Relaxed surfaces of MnW3Co4B4 (Pm)

Miller indices refer to the conventional cell with roughly a = 5.7 Å, b = 3.2 Å, c = 6.6 Å, beta = 90.0°. A slab's termination, or an adsorbate's site, needn't be the most stable one. Unless it was free, the lattice is the bulk crystal's, which may come from another functional.

A (11-2) slab (40 B, 40 Co, 10 Mn and 30 W atoms), relaxed in r2SCAN with the first 38 atoms held:
120
Lattice="6.4978 0 0 0.0737 17.181 0 0 0 24.3942" pbc="T T F"
W 1.772 3.479 10.355
W 5.058 12.07 10.355
B 3.564 1.948 10.571
B 5.992 4.104 10.551
Co 4.781 5.778 10.649
B 0.352 10.539 10.571
B 2.78 12.694 10.551
Co 1.569 14.368 10.649
Co 2.584 5.57 11.62
Co 5.869 14.161 11.62
B 0.499 0.76 11.73
B 1.392 7.257 11.723
B 3.785 9.35 11.73
B 4.678 15.847 11.723
W 5.621 7.85 11.953
W 2.409 16.44 11.953
W 4.226 3.635 12.07
W 1.014 12.225 12.07
Co 0.146 2.742 12.21
Co 3.432 11.333 12.21
Co 2.389 1.797 12.263
Co 5.675 10.387 12.263
Mn 4.766 0.906 12.37
Mn 1.554 9.497 12.37
W 0.172 5.302 12.48
W 3.457 13.893 12.48
B 1.963 3.772 12.696
B 4.392 5.927 12.676
B 5.249 12.362 12.696
B 1.18 14.517 12.676
Co 3.18 7.601 12.774
Co 6.466 16.191 12.774
Co 0.983 7.393 13.745
Co 4.269 15.984 13.745
B 3.003 0.489 13.848
B 6.289 9.08 13.848
B 5.397 2.583 13.855
B 2.184 11.173 13.855
Co 5.761 1.857 7.41
Co 2.549 10.448 7.41
B 4.478 3.51 7.571
B 0.55 5.728 7.61
B 1.266 12.1 7.571
B 3.836 14.319 7.61
W 2.33 4.286 7.862
Co 0.083 7.636 7.938
W 5.616 12.877 7.862
Co 3.369 16.226 7.938
W 0.887 0.01 7.961
Co 2.373 6.738 7.985
W 4.172 8.6 7.961
Co 5.659 15.328 7.985
Mn 4.788 5.796 8.08
Mn 1.576 14.387 8.08
B 5.062 0.105 8.27
W 3.331 1.664 8.296
B 1.13 2.272 8.33
B 1.85 8.695 8.27
W 0.119 10.254 8.296
B 4.416 10.862 8.33
Co 6.37 3.937 8.363
Co 3.158 12.527 8.363
Co 4.209 3.755 9.552
B 3.012 5.453 9.633
B 5.399 7.542 9.591
Co 0.997 12.345 9.552
B 6.297 14.044 9.633
B 2.187 16.132 9.591
W 5.834 1.809 9.913
W 0.705 6.036 9.869
W 2.622 10.399 9.913
W 3.991 14.626 9.869
Co 1.731 0.927 10.107
Co 0.785 8.554 10.101
Co 5.017 9.518 10.107
Co 4.07 17.145 10.101
Mn 3.154 7.682 10.219
Mn 6.44 16.272 10.219
W 0.761 1.073 14.099
W 4.046 9.664 14.099
W 2.639 5.46 14.217
W 5.925 14.051 14.217
Co 0.777 3.603 14.378
Co 5.029 4.57 14.36
Co 4.063 12.194 14.378
Co 1.817 13.16 14.36
Mn 3.15 2.751 14.535
Mn 6.435 11.341 14.535
W 5.077 7.111 14.576
W 1.865 15.702 14.576
B 2.781 7.753 14.743
B 6.067 16.344 14.743
Co 4.763 0.839 14.839
B 0.366 5.585 14.808
Co 1.551 9.429 14.839
B 3.652 14.175 14.808
Co 2.631 0.613 16.051
B 1.345 2.285 16.103
W 5.634 2.878 16.118
B 3.857 4.426 16.097
Co 5.917 9.203 16.051
B 4.63 10.875 16.103
W 2.422 11.469 16.118
B 0.645 13.016 16.097
W 1.059 7.317 16.257
W 4.344 15.907 16.257
Mn 1.582 4.504 16.536
Co 5.705 5.499 16.502
Co 3.449 6.403 16.512
Mn 4.867 13.095 16.536
Co 2.492 14.089 16.502
Co 0.237 14.993 16.512
W 0.181 0.304 16.576
W 3.467 8.894 16.576
B 4.534 0.958 16.847
B 1.322 9.548 16.847
B 5.259 7.448 16.85
B 2.047 16.039 16.85
Co 3.272 2.644 17.031
Co 0.06 11.234 17.031

A (11-2) slab (40 B, 40 Co, 10 Mn and 30 W atoms, net moment 1.3 μB), relaxed in r2SCAN with the first 42 atoms held:
120
Lattice="6.4978 0 0 0.0737 17.181 0 0 0 25.3647" pbc="T T F"
W 5.621 7.85 10.798
W 2.409 16.44 10.798
W 4.226 3.635 10.915
W 1.014 12.225 10.915
Co 2.389 1.797 11.109
Co 0.146 2.742 11.056
Co 5.675 10.387 11.109
Co 3.432 11.333 11.056
Mn 4.766 0.906 11.216
Mn 1.554 9.497 11.216
W 0.172 5.302 11.326
W 3.457 13.893 11.326
B 1.963 3.772 11.541
B 4.392 5.927 11.521
B 5.249 12.362 11.541
B 1.18 14.517 11.521
Co 3.18 7.601 11.62
Co 6.466 16.191 11.62
Co 0.983 7.393 12.59
Co 4.269 15.984 12.59
B 3.003 0.489 12.693
B 5.397 2.583 12.7
B 6.289 9.08 12.693
B 2.184 11.173 12.7
W 0.735 1.082 12.923
W 4.021 9.673 12.923
W 2.625 5.458 13.04
W 5.911 14.048 13.04
Co 0.788 3.62 13.234
Co 5.043 4.565 13.181
Co 4.074 12.21 13.234
Co 1.831 13.156 13.181
Mn 3.165 2.729 13.341
Mn 6.451 11.32 13.341
W 5.069 7.125 13.45
W 1.857 15.716 13.45
B 2.791 7.75 13.646
B 6.077 16.34 13.646
Co 4.791 0.833 13.745
B 0.363 5.595 13.666
Co 1.579 9.424 13.745
B 3.648 14.185 13.666
Co 3.281 12.369 7.506
Co 4.165 3.666 8.4
Co 0.951 12.285 8.361
B 2.88 5.327 8.543
B 5.452 7.542 8.561
B 6.192 13.928 8.554
B 2.257 16.146 8.559
W 0.73 6.103 8.827
W 4.017 14.664 8.789
Co 1.712 0.877 8.909
W 5.785 1.826 8.936
Co 0.788 8.561 8.934
Co 4.978 9.464 8.906
W 2.554 10.388 8.911
Co 4.077 17.136 8.939
Mn 3.19 7.611 9.045
Mn 6.474 16.226 9.054
W 5.04 12.082 9.241
B 3.478 1.911 9.283
W 1.743 3.479 9.269
B 6.032 4.088 9.308
Co 4.771 5.751 9.327
B 0.266 10.515 9.294
Co 1.556 14.36 9.307
B 2.772 12.68 9.439
Co 2.608 5.575 10.525
Co 5.896 14.163 10.525
B 0.518 0.763 10.568
B 1.418 7.273 10.597
B 3.821 9.358 10.58
B 4.699 15.86 10.583
Co 2.577 0.605 14.747
Co 5.861 9.202 14.741
B 3.783 4.4 14.812
B 0.588 13.003 14.828
B 1.391 2.326 14.864
B 4.667 10.904 14.863
W 5.648 2.883 15.039
W 2.438 11.488 15.074
W 1.027 7.28 15.19
W 4.322 15.873 15.186
Co 3.448 6.388 15.295
Co 2.461 14.017 15.348
Co 0.214 14.989 15.334
Co 5.66 5.415 15.38
Mn 4.834 13.165 15.507
W 0.183 0.355 15.566
Mn 1.542 4.579 15.553
W 3.464 8.929 15.56
B 4.382 0.985 15.713
B 1.169 9.574 15.716
Co 3.157 2.661 15.812
B 5.26 7.407 15.784
Co 6.443 11.251 15.817
B 2.043 15.994 15.785
B 6.093 4.055 16.977
B 2.28 6.298 16.956
Co 4.312 11.023 17.037
Co 1.052 2.54 17.056
W 3.962 4.682 17.073
B 3.025 12.702 17.08
W 0.819 13.297 17.092
B 5.527 14.835 17.057
W 2.646 0.56 17.242
W 5.95 9.125 17.235
Co 4.085 7.292 17.472
Co 1.833 8.221 17.498
W 1.867 10.714 17.547
Mn 3.26 14.922 17.507
Co 0.878 15.921 17.487
Co 5.133 16.827 17.486
W 5.074 2.113 17.56
Mn 6.522 6.255 17.563
B 0.388 0.738 17.832
B 2.962 2.721 17.8
B 3.649 9.259 17.825
B 6.215 11.369 17.821
Co 4.952 13.058 18.002

A (001) slab (8 B, 8 Co, 2 Mn and 6 W atoms, net moment 1.5 μB), relaxed in r2SCAN with the first 10 atoms held:
24
Lattice="3.2251 0 0 0 5.6409 0 0 0 27.0277" pbc="T T F"
B 1.613 4.381 11.114
W 0 2.69 11.414
Mn 0 5.49 12.392
B 1.613 1.497 12.698
Co 1.613 3.674 13.138
Co 0 2.013 13.89
B 0 4.106 14.355
W 1.613 0.149 14.659
W 1.613 2.964 15.657
B 0 1.262 16.004
Co 0 1.98 7.335
B 0 4.205 8.013
W 1.613 0.143 8.236
W 1.613 3.017 9.036
B 0 1.28 9.538
Co 0 4.846 10
Co 1.613 0.813 10.694
Co 0 4.806 16.404
Co 1.613 0.779 17.18
B 1.613 4.408 17.615
W 0 2.682 17.995
Mn 0 5.617 18.941
B 1.613 1.528 19.053
Co 1.613 3.558 19.679

A (101) slab (24 B, 24 Co, 6 Mn and 18 W atoms), relaxed in r2SCAN with the first 28 atoms held:
72
Lattice="3.2251 0 0 0 17.2586 0 0 0 27.4711" pbc="T T F"
Co 1.613 2.708 11.577
B 0 7.591 11.632
Co 1.613 11.337 11.577
B 0 16.221 11.632
Co 1.613 6.37 12.064
Co 1.613 14.999 12.064
Mn 0 4.46 12.461
Mn 0 13.09 12.461
W 1.613 0.339 12.691
B 0 2.071 12.701
W 1.613 8.968 12.691
B 0 10.7 12.701
B 1.613 5.309 13.906
B 1.613 13.939 13.906
W 0 7.061 13.967
W 0 15.69 13.967
W 1.613 2.944 14.172
W 1.613 11.574 14.172
Co 0 0.978 14.593
Co 0 9.607 14.593
B 1.613 8.396 15.047
B 1.613 17.025 15.047
Co 0 4.746 15.076
Co 0 13.376 15.076
Co 1.613 6.403 15.839
Co 1.613 15.032 15.839
B 0 2.657 15.894
B 0 11.287 15.894
B 0 3.926 7.559
B 0 12.555 7.559
Co 1.613 2.796 7.752
Co 1.613 11.426 7.752
Mn 0 0.732 8.175
Mn 0 9.362 8.175
W 1.613 5.352 8.401
W 1.613 13.981 8.401
B 0 6.922 8.61
B 0 15.551 8.61
B 1.613 1.6 9.587
B 1.613 10.229 9.587
W 0 3.359 9.714
W 0 11.988 9.714
W 1.613 7.854 9.88
W 1.613 16.483 9.88
Co 0 5.877 10.373
Co 0 14.506 10.373
B 1.613 4.715 10.748
B 1.613 13.344 10.748
Co 0 1.065 10.798
Co 0 9.694 10.798
Co 1.613 1.434 16.328
Co 1.613 10.063 16.328
Mn 0 8.149 16.7
Mn 0 16.779 16.7
B 0 5.784 16.947
B 0 14.414 16.947
W 1.613 4.044 16.972
W 1.613 12.674 16.972
B 1.613 0.302 18.16
W 0 2.055 18.25
B 1.613 8.931 18.16
W 0 10.685 18.25
W 1.613 6.647 18.367
W 1.613 15.277 18.367
Co 0 4.695 19.008
Co 0 13.324 19.008
B 1.613 3.355 19.134
B 1.613 11.984 19.134
Co 0 8.341 19.365
Co 0 16.97 19.365
Co 1.613 1.526 20.086
Co 1.613 10.155 20.086

A (100) slab (16 B, 16 Co, 4 Mn and 12 W atoms), relaxed in r2SCAN with the first 20 atoms held:
48
Lattice="3.2251 0 0 0 13.0397 0 0 0 25.3595" pbc="T T F"
W 1.613 4.404 10.491
W 1.613 10.924 10.491
Co 1.613 0.405 11.197
Co 1.613 6.925 11.197
B 0 5.708 11.63
B 0 12.228 11.63
B 1.613 2.43 11.9
B 1.613 8.95 11.9
Co 0 3.644 12.349
Co 0 10.164 12.349
Mn 0 1.154 13.011
Mn 0 7.674 13.011
W 1.613 5.408 13.315
W 1.613 11.928 13.315
Co 1.613 2.858 13.959
Co 1.613 9.378 13.959
B 0 4.065 14.431
B 0 10.585 14.431
B 1.613 0.851 14.66
B 1.613 7.371 14.66
Mn 0 1.061 7.401
Mn 0 7.581 7.401
W 1.613 5.313 7.774
W 1.613 11.833 7.774
Co 1.613 2.864 8.295
Co 1.613 9.384 8.295
B 0 4.097 8.798
B 0 10.617 8.798
B 1.613 0.78 9.005
B 1.613 7.299 9.005
Co 0 6.169 9.552
Co 0 12.688 9.552
W 0 2.129 10.176
W 0 8.649 10.176
Co 0 6.214 15.162
Co 0 12.734 15.162
W 0 2.119 15.846
W 0 8.639 15.846
W 1.613 4.445 16.161
W 1.613 10.965 16.161
Co 1.613 0.429 17
Co 1.613 6.949 17
B 0 5.66 17.137
B 0 12.18 17.137
B 1.613 2.524 17.353
B 1.613 9.044 17.353
Co 0 3.641 17.961
Co 0 10.161 17.961

A (10-1) slab (24 B, 24 Co, 6 Mn and 18 W atoms), relaxed in r2SCAN with the first 32 atoms held:
72
Lattice="3.2251 0 0 0 17.2269 0 0 0 26.8476" pbc="T T F"
B 1.613 3.342 10.855
Co 0 6.966 10.938
B 1.613 11.955 10.855
Co 0 15.58 10.938
Co 1.613 5.318 11.64
Co 1.613 13.931 11.64
B 0 0.383 11.747
B 0 8.997 11.747
Co 1.613 1.587 12.216
Co 1.613 10.2 12.216
W 0 3.534 12.598
W 0 12.148 12.598
B 0 5.921 12.787
W 1.613 7.666 12.823
B 0 14.534 12.787
W 1.613 16.28 12.823
Mn 0 0.964 14.077
B 1.613 2.657 14.074
Mn 0 9.578 14.077
B 1.613 11.27 14.074
W 1.613 5.071 14.301
W 1.613 13.685 14.301
Co 0 7.03 14.736
Co 0 15.644 14.736
B 1.613 8.269 15.125
B 1.613 16.883 15.125
Co 0 3.28 15.208
Co 0 11.894 15.208
Co 1.613 1.631 15.91
Co 1.613 10.245 15.91
B 0 5.311 16.017
B 0 13.924 16.017
Co 1.613 0.387 7.406
Co 1.613 9 7.406
B 0 4.166 7.79
B 0 12.779 7.79
Co 1.613 5.294 7.944
Co 1.613 13.907 7.944
W 0 7.213 8.364
W 0 15.826 8.364
B 0 1.029 8.512
W 1.613 2.752 8.532
B 0 9.642 8.512
W 1.613 11.365 8.532
B 1.613 6.34 9.802
B 1.613 14.953 9.802
Mn 0 4.646 9.886
Mn 0 13.26 9.886
W 1.613 0.138 10.008
W 1.613 8.751 10.008
Co 0 2.098 10.452
Co 0 10.712 10.452
Co 1.613 6.546 16.497
Co 1.613 15.16 16.497
W 0 8.485 16.871
W 0 17.098 16.871
B 0 2.249 17.049
B 0 10.862 17.049
W 1.613 3.981 17.08
W 1.613 12.594 17.08
B 1.613 7.631 18.336
B 1.613 16.245 18.336
Mn 0 5.93 18.39
Mn 0 14.543 18.39
W 1.613 1.41 18.537
W 1.613 10.023 18.537
Co 0 3.41 19.109
B 1.613 4.742 19.14
Co 0 12.023 19.109
B 1.613 13.355 19.14
Co 0 8.286 19.49
Co 0 16.899 19.49

A (102) slab (32 B, 32 Co, 8 Mn and 24 W atoms), relaxed in r2SCAN with the first 38 atoms held:
96
Lattice="3.2251 0 0 0 26.0814 0 0 0 25.7588" pbc="T T F"
W 0 5.006 10.764
W 0 18.047 10.764
B 0 9.63 11.204
B 0 12.917 11.198
B 0 22.67 11.204
B 0 25.957 11.198
B 1.613 3.331 11.279
B 1.613 6.621 11.349
B 1.613 16.372 11.279
B 1.613 19.661 11.349
W 1.613 11.277 11.755
W 1.613 24.317 11.755
Co 1.613 8.616 12.012
Co 1.613 21.657 12.012
W 1.613 1.183 12.303
W 1.613 14.223 12.303
Co 0 3.181 12.569
Co 0 16.222 12.569
Co 1.613 4.996 12.748
Co 1.613 18.037 12.748
Mn 0 6.941 13.01
Mn 0 19.982 13.01
Co 0 12.503 13.344
Co 0 25.543 13.344
W 0 9.891 13.584
W 0 22.932 13.584
B 0 1.474 14.024
B 0 4.761 14.018
B 0 14.515 14.024
B 0 17.802 14.018
B 1.613 8.216 14.099
B 1.613 21.257 14.099
B 1.613 11.506 14.169
B 1.613 24.547 14.169
W 1.613 3.121 14.575
W 1.613 16.162 14.575
Co 1.613 0.461 14.832
Co 1.613 13.501 14.832
Mn 0 10.267 7.426
Mn 0 23.307 7.426
Co 0 2.664 7.69
Co 0 15.704 7.69
W 0 0.108 8.028
W 0 13.148 8.028
B 1.613 1.717 8.465
B 0 4.677 8.509
B 1.613 11.486 8.455
B 1.613 14.758 8.465
B 0 17.718 8.509
B 1.613 24.527 8.455
B 0 7.98 8.557
B 0 21.021 8.557
W 1.613 6.405 8.898
W 1.613 19.446 8.898
Co 1.613 3.733 9.1
Co 1.613 16.774 9.1
W 1.613 9.297 9.455
W 1.613 22.338 9.455
Co 0 11.361 9.736
Co 0 24.402 9.736
Co 1.613 0.119 9.914
Co 1.613 13.159 9.914
Mn 0 2.059 10.18
Mn 0 15.099 10.18
Co 0 7.593 10.56
Co 0 20.634 10.56
W 1.613 6.069 15.142
W 1.613 19.11 15.142
Co 0 8.061 15.425
Co 0 21.101 15.425
Co 1.613 9.864 15.546
Co 1.613 22.905 15.546
Mn 0 11.8 15.819
Mn 0 24.841 15.819
Co 0 4.327 16.27
Co 0 17.367 16.27
W 0 1.692 16.438
W 0 14.732 16.438
B 1.613 3.302 16.908
B 0 6.441 16.893
B 0 9.664 16.863
B 1.613 13.008 16.941
B 1.613 16.343 16.908
B 0 19.482 16.893
B 0 22.705 16.863
B 1.613 26.049 16.941
W 1.613 8.055 17.328
W 1.613 21.095 17.328
Co 1.613 5.431 17.629
Co 1.613 18.472 17.629
W 1.613 10.908 17.862
W 1.613 23.949 17.862
Co 0 12.827 18.214
Co 0 25.868 18.214
Co 1.613 1.766 18.351
Co 1.613 14.807 18.351

A (10-2) slab (32 B, 32 Co, 8 Mn and 24 W atoms), relaxed in r2SCAN with the first 38 atoms held:
96
Lattice="3.2251 0 0 0 26.0394 0 0 0 25.6967" pbc="T T F"
B 0 9.064 10.814
B 0 12.31 10.84
B 0 22.083 10.814
B 0 25.33 10.84
B 1.613 2.378 10.968
B 1.613 5.558 10.959
B 1.613 15.398 10.968
B 1.613 18.577 10.959
W 1.613 10.7 11.421
W 1.613 23.72 11.421
Co 1.613 0.273 11.678
Co 1.613 13.293 11.678
W 1.613 7.764 11.966
W 1.613 20.784 11.966
Co 0 5.775 12.235
Co 0 18.795 12.235
Co 1.613 3.987 12.357
Co 1.613 17.007 12.357
W 0 1.988 12.677
W 0 15.008 12.677
Co 0 9.472 13.02
Co 0 22.492 13.02
Mn 0 12.095 13.232
Mn 0 25.115 13.232
B 0 4.181 13.639
B 0 17.201 13.639
B 0 7.428 13.665
B 0 20.447 13.665
B 1.613 0.675 13.784
B 1.613 10.515 13.793
B 1.613 13.695 13.784
B 1.613 23.535 13.793
W 1.613 5.818 14.245
W 1.613 18.838 14.245
Co 1.613 8.411 14.502
Co 1.613 21.43 14.502
W 1.613 2.881 14.791
W 1.613 15.901 14.791
Co 0 6.246 7.371
Co 0 19.266 7.371
Mn 0 8.839 7.666
Mn 0 21.858 7.666
B 1.613 7.165 8.178
B 1.613 20.185 8.178
B 0 1.009 8.268
B 0 4.186 8.289
B 0 14.029 8.268
B 0 17.206 8.289
B 1.613 10.447 8.378
B 1.613 23.467 8.378
W 1.613 2.519 8.596
W 1.613 15.539 8.596
Co 1.613 5.116 8.79
Co 1.613 18.135 8.79
W 1.613 12.719 9.104
W 1.613 25.739 9.104
Co 0 10.7 9.338
Co 0 23.72 9.338
Co 1.613 8.853 9.549
Co 1.613 21.873 9.549
W 0 6.858 9.871
W 0 19.878 9.871
Co 0 1.352 10.273
Co 0 14.371 10.273
Mn 0 3.951 10.456
Mn 0 16.971 10.456
Co 0 0.886 15.063
Co 0 13.905 15.063
Co 1.613 12.128 15.157
Co 1.613 25.148 15.157
W 0 10.161 15.532
W 0 23.181 15.532
Co 0 4.595 15.859
Co 0 17.615 15.859
Mn 0 7.219 16.061
Mn 0 20.239 16.061
B 0 2.464 16.497
B 0 12.327 16.488
B 0 15.484 16.497
B 0 25.347 16.488
B 1.613 5.636 16.587
B 1.613 8.866 16.59
B 1.613 18.655 16.587
B 1.613 21.886 16.59
W 1.613 0.871 16.995
W 1.613 13.891 16.995
Co 1.613 3.521 17.432
Co 1.613 16.541 17.432
W 1.613 11.045 17.546
W 1.613 24.065 17.546
Co 0 9.022 17.958
Co 0 22.041 17.958
Co 1.613 7.209 18.075
Co 1.613 20.229 18.075
W 0 5.338 18.176
W 0 18.358 18.176

A (201) slab (16 B, 16 Co, 4 Mn and 12 W atoms, net moment 0.4 μB), relaxed in r2SCAN with the first 20 atoms held:
48
Lattice="3.2251 0 0 0 14.2171 0 0 0 24.2906" pbc="T T F"
W 1.613 13.247 10.144
Co 1.613 7.814 10.185
W 1.613 5.22 10.537
B 1.613 1.365 10.6
B 0 6.869 11.065
W 0 3.018 11.182
Co 0 0.477 11.547
Mn 0 9.221 11.553
Co 1.613 11.161 11.747
B 0 12.457 11.701
Co 0 5.26 12.544
B 1.613 3.967 12.614
W 1.613 7.262 12.731
Co 1.613 1.829 12.772
W 1.613 13.452 13.124
B 1.613 9.598 13.187
B 0 0.885 13.652
W 0 11.251 13.769
Mn 0 3.236 14.14
Co 0 8.71 14.134
Co 0 2.906 7.3
Co 1.613 13.91 7.644
B 1.613 1.696 7.66
W 1.613 4.924 7.691
W 1.613 11.2 8.014
B 1.613 7.37 8.181
B 0 12.757 8.411
W 0 9.038 8.576
Co 0 6.49 8.856
Mn 0 0.993 9.013
B 0 4.243 9.1
Co 1.613 2.954 9.169
B 1.613 9.956 10.009
Co 0 11.254 9.953
Co 1.613 5.179 14.325
B 0 6.5 14.297
Co 0 13.497 15.122
B 1.613 12.197 15.222
W 1.613 1.319 15.337
Co 1.613 10.007 15.451
W 1.613 7.427 15.747
B 1.613 3.632 15.786
B 0 9.065 16.115
W 0 5.214 16.245
B 0 0.501 16.723
Mn 0 11.442 16.674
Co 0 2.687 16.76
Co 1.613 13.557 16.982

A (11-1) slab (32 B, 32 Co, 8 Mn and 24 W atoms), relaxed in r2SCAN with the first 38 atoms held:
96
Lattice="6.4978 0 0 3.2752 14.1864 0 0 0 24.8516" pbc="T T F"
W 4.226 2.715 10.474
W 2.614 9.808 10.474
Co 2.584 4.696 10.625
Co 7.47 11.79 10.625
B 1.963 2.658 11.112
B 6.85 9.751 11.112
B 7.89 6.275 11.228
B 6.278 13.368 11.228
W 6.669 4.183 11.365
W 5.058 11.277 11.365
W 5.621 6.772 11.625
W 4.01 13.865 11.625
B 4.392 4.72 11.739
B 2.78 11.814 11.739
B 5.397 1.177 11.862
B 3.785 8.27 11.862
Co 3.18 6.288 12.335
Co 8.066 13.381 12.335
Mn 3.165 1.125 12.517
Mn 8.052 8.218 12.517
Co 0.788 2.007 12.682
Co 5.675 9.1 12.682
Co 5.043 2.924 12.914
Co 3.432 10.017 12.914
W 2.625 3.818 13.048
W 7.511 10.911 13.048
Co 7.481 5.799 13.198
Co 5.869 12.892 13.198
B 6.86 3.761 13.686
B 5.249 10.854 13.686
B 1.402 0.284 13.802
B 6.289 7.377 13.802
W 5.069 5.286 13.939
W 3.457 12.379 13.939
W 5.632 0.781 14.199
W 4.021 7.874 14.199
B 2.791 5.823 14.313
B 7.677 12.916 14.313
Mn 4.656 6.11 7.48
Co 2.255 6.905 7.52
Mn 9.543 13.203 7.48
Co 7.142 13.998 7.52
Co 1.674 0.752 7.791
Co 6.561 7.845 7.791
W 5.787 1.638 8.065
Co 4.142 3.54 8.085
W 4.176 8.731 8.065
Co 2.53 10.633 8.085
B 3.492 1.62 8.396
B 8.379 8.714 8.396
B 2.844 5.121 8.518
B 7.731 12.214 8.518
W 1.723 3.087 8.847
W 6.609 10.18 8.847
B 6.011 3.625 9.115
W 7.189 5.684 9.128
B 4.4 10.718 9.115
W 5.577 12.777 9.128
B 0.504 0.1 9.317
B 5.391 7.193 9.317
Co 4.775 5.166 9.724
Co 3.164 12.259 9.724
Mn 4.78 0.005 9.894
Mn 3.169 7.098 9.894
Co 2.407 0.911 10.09
Co 7.293 8.004 10.09
Co 6.626 1.822 10.372
Co 5.015 8.915 10.372
B 3.779 2.306 14.409
B 8.666 9.4 14.409
Co 3.141 0.329 14.875
Co 8.027 7.422 14.875
Mn 1.522 2.234 15.029
Mn 6.409 9.327 15.029
Co 5.686 3.134 15.359
Co 4.074 10.227 15.359
Co 3.479 4.063 15.548
Co 8.366 11.157 15.548
W 7.512 4.952 15.67
W 5.901 12.045 15.67
Co 5.884 6.887 15.979
Co 4.273 13.98 15.979
B 5.231 4.95 16.172
B 3.62 12.043 16.172
B 6.137 1.333 16.385
W 3.432 6.417 16.39
B 4.526 8.427 16.385
W 8.318 13.51 16.39
W 3.914 1.86 16.602
W 2.303 8.953 16.602
B 2.182 3.414 16.827
B 7.752 6.929 16.837
B 7.069 10.507 16.827
B 6.141 14.023 16.837
Co 1.498 1.607 17.425
Co 6.385 8.7 17.425

A (110) slab (32 B, 32 Co, 8 Mn and 24 W atoms), relaxed in r2SCAN with the first 36 atoms held:
96
Lattice="6.4978 0 0 -0.021 13.0397 0 0 0 25.7902" pbc="T T F"
B 4.593 4.097 10.869
B 4.583 10.617 10.869
Co 1.747 0.353 11.096
Co 1.737 6.873 11.096
W 2.325 4.397 11.43
W 2.315 10.917 11.43
W 5.827 1.121 11.572
W 5.816 7.641 11.572
Co 6.381 3.672 11.891
Co 6.371 10.192 11.891
B 3.564 0.817 12.135
B 3.554 7.337 12.135
B 0.489 5.68 12.239
B 0.478 12.2 12.239
Co 4.184 2.882 12.492
Co 4.174 9.402 12.492
Mn 4.755 5.374 12.821
Mn 4.745 11.894 12.821
W 1.772 2.119 12.97
W 1.762 8.638 12.97
Co 2.379 6.119 13.32
Co 2.368 12.639 13.32
B 5.992 2.465 13.525
B 5.982 8.984 13.525
B 2.993 4.094 13.669
B 2.982 10.614 13.669
Co 0.146 0.35 13.896
Co 0.136 6.87 13.896
W 0.724 4.394 14.23
W 0.714 10.914 14.23
W 4.226 1.119 14.371
W 4.215 7.639 14.371
Co 4.781 3.67 14.691
Co 4.77 10.19 14.691
B 1.963 0.815 14.935
B 1.953 7.334 14.935
W 4.954 2.11 7.581
W 4.944 8.629 7.581
Co 5.607 6.122 7.714
Co 5.597 12.642 7.714
B 2.817 2.423 7.921
B 2.806 8.943 7.921
B 6.003 4.127 8.13
B 5.993 10.647 8.13
Co 3.326 0.39 8.273
Co 3.316 6.91 8.273
W 3.869 4.379 8.695
W 3.859 10.899 8.695
W 0.983 1.149 8.809
Co 1.413 3.669 8.796
W 0.973 7.669 8.809
Co 1.402 10.189 8.796
B 5.213 0.796 9.349
B 5.203 7.316 9.349
B 2.066 5.68 9.402
B 2.055 12.2 9.402
Co 5.812 2.871 9.718
Co 5.801 9.391 9.718
Mn 6.39 5.359 10.018
Mn 6.379 11.878 10.018
W 3.374 2.126 10.19
W 3.364 8.645 10.19
Co 3.983 6.12 10.507
Co 3.972 12.64 10.507
B 1.099 2.461 10.713
B 1.088 8.981 10.713
B 5.379 5.714 15.075
B 5.368 12.233 15.075
Co 2.589 2.887 15.303
Co 2.578 9.407 15.303
Mn 3.132 5.367 15.584
Mn 3.121 11.887 15.584
W 0.175 2.099 15.753
W 0.164 8.619 15.753
Co 0.748 6.09 16.099
Co 0.738 12.61 16.099
B 4.421 2.422 16.367
B 4.411 8.942 16.367
B 1.346 4.05 16.48
B 1.335 10.57 16.48
Co 5.105 0.392 16.887
Co 5.094 6.912 16.887
W 5.533 4.437 16.968
W 5.522 10.957 16.968
W 2.665 1.086 17.108
W 2.655 7.606 17.108
Co 3.181 3.657 17.491
Co 3.171 10.176 17.491
B 0.506 0.803 17.652
B 3.724 5.657 17.735
B 0.496 7.323 17.652
B 3.714 12.177 17.735
Co 0.825 2.781 18.072
Co 0.814 9.3 18.072
Mn 1.584 5.352 18.28
Mn 1.573 11.871 18.28
